Relaxed crystal structures

HgSc(CO3)2 (R-3), relaxed in r2SCAN:
{"group": "R-3", "cell": {"a": 5.034, "c": 17.363}, "sites": [["Hg", "3a", 0, 0, 0], ["Sc", "3b", 0, 0, 0.5], ["C", "6c", 0, 0, 0.2346], ["O", "18f", 0.0517, 0.4521, 0.9023]]}

BaMn(CO3)2 (R-3), relaxed in r2SCAN:
{"group": "R-3", "cell": {"a": 5.095, "c": 17.194}, "sites": [["Ba", "3a", 0, 0, 0], ["Mn", "3b", 0, 0, 0.5], ["C", "6c", 0, 0, 0.2417], ["O", "18f", 0.1906, -0.0955, 0.2436]]}

KCu(CO3)2 (R-3), relaxed in r2SCAN:
{"group": "R-3", "cell": {"a": 4.732, "c": 18.489}, "sites": [["K", "3a", 0, 0, 0], ["Cu", "3b", 0, 0, 0.5], ["C", "6c", 0, 0, 0.2261], ["O", "18f", 0.2506, -0.037, 0.2286]]}

BaPd(CO3)2 (R-3), relaxed in r2SCAN:
{"group": "R-3", "cell": {"a": 5.119, "c": 17.767}, "sites": [["Ba", "3a", 0, 0, 0], ["Pd", "3b", 0, 0, 0.5], ["C", "6c", 0, 0, 0.2375], ["O", "18f", 0.2252, -0.0459, 0.2397]]}

TlMg(CO3)2 (R-3), relaxed in r2SCAN:
{"group": "R-3", "cell": {"a": 4.918, "c": 16.265}, "sites": [["Tl", "3a", 0, 0, 0], ["Mg", "3b", 0, 0, 0.5], ["C", "6c", 0, 0, 0.24], ["O", "18f", 0.2295, -0.0548, 0.241]]}

HgAl(CO3)2 (R-3), relaxed in r2SCAN:
{"group": "R-3", "cell": {"a": 4.677, "c": 18.08}, "sites": [["Hg", "3a", 0, 0, 0], ["Al", "3b", 0, 0, 0.5], ["C", "6c", 0, 0, 0.2252], ["O", "18f", 0.24, -0.0586, 0.2271]]}

CsMo(CO3)2 (R-3), relaxed in r2SCAN:
{"group": "R-3", "cell": {"a": 4.987, "c": 20.683}, "sites": [["Cs", "3a", 0, 0, 0], ["Mo", "3b", 0, 0, 0.5], ["C", "6c", 0, 0, 0.2221], ["O", "18f", 0.2334, -0.043, 0.2238]]}

CdSc(CO3)2 (R-3), relaxed in r2SCAN:
{"group": "R-3", "cell": {"a": 4.986, "c": 17.43}, "sites": [["Cd", "3a", 0, 0, 0], ["Sc", "3b", 0, 0, 0.5], ["C", "6c", 0, 0, 0.2345], ["O", "18f", 0.2245, -0.0566, 0.236]]}

YCd(CO3)2 (R-3), relaxed in r2SCAN:
{"group": "R-3", "cell": {"a": 5.173, "c": 17.559}, "sites": [["Cd", "3a", 0, 0, 0], ["Y", "3b", 0, 0, 0.5], ["C", "6c", 0, 0, 0.2396], ["O", "18f", 0.2234, -0.0441, 0.2404]]}

CsFe(CO3)2 (R-3), relaxed in r2SCANh:
{"group": "R-3", "cell": {"a": 4.867, "c": 20.424}, "sites": [["Cs", "3a", 0, 0, 0], ["Fe", "3b", 0, 0, 0.5], ["C", "6c", 0, 0, 0.2212], ["O", "18f", 0.2241, -0.065, 0.2232]]}

AgFe(CO3)2 (R-3), relaxed in r2SCANh:
{"group": "R-3", "cell": {"a": 4.781, "c": 16.349}, "sites": [["Ag", "3a", 0, 0, 0], ["Fe", "3b", 0, 0, 0.5], ["C", "6c", 0, 0, 0.2362], ["O", "18f", 0.2426, -0.0444, 0.2374]]}

FeAu(CO3)2 (P-1), relaxed in r2SCANh:
{"group": "P-1", "cell": {"a": 4.749, "b": 4.848, "c": 6.138, "alpha": 98.61, "beta": 98.12, "gamma": 118.93}, "sites": [["Fe", "1a", 0, 0, 0], ["Au", "1g", 0, 0.5, 0.5], ["C", "2i", 0.408, 0.7344, 0.1919], ["O", "2i", 0.1789, 0.452, 0.2176], ["O", "2i", 0.3143, 0.2298, 0.8196], ["O", "2i", 0.344, 0.9576, 0.1868]]}

CuFe(CO3)2 (P-1), relaxed in r2SCANh:
{"group": "P-1", "cell": {"a": 4.55, "b": 4.653, "c": 5.599, "alpha": 89.75, "beta": 67.32, "gamma": 62.58}, "sites": [["Cu", "1a", 0, 0, 0], ["Fe", "1g", 0, 0.5, 0.5], ["C", "2i", 0.483, 0.7712, 0.2466], ["O", "2i", 0.2185, 0.0386, 0.2372], ["O", "2i", 0.2338, 0.2258, 0.7578], ["O", "2i", 0.4652, 0.508, 0.2634]]}

TlFe(CO3)2 (R-3), relaxed in r2SCANh:
{"group": "R-3", "cell": {"a": 4.836, "c": 19.084}, "sites": [["Tl", "3a", 0, 0, 0], ["Fe", "3b", 0, 0, 0.5], ["C", "6c", 0, 0, 0.2254], ["O", "18f", 0.2304, -0.0584, 0.2272]]}

HgIn(CO3)2 (R-3), relaxed in r2SCAN:
{"group": "R-3", "cell": {"a": 4.941, "c": 18.567}, "sites": [["Hg", "3a", 0, 0, 0], ["In", "3b", 0, 0, 0.5], ["C", "6c", 0, 0, 0.2315], ["O", "18f", 0.2461, -0.0261, 0.2329]]}
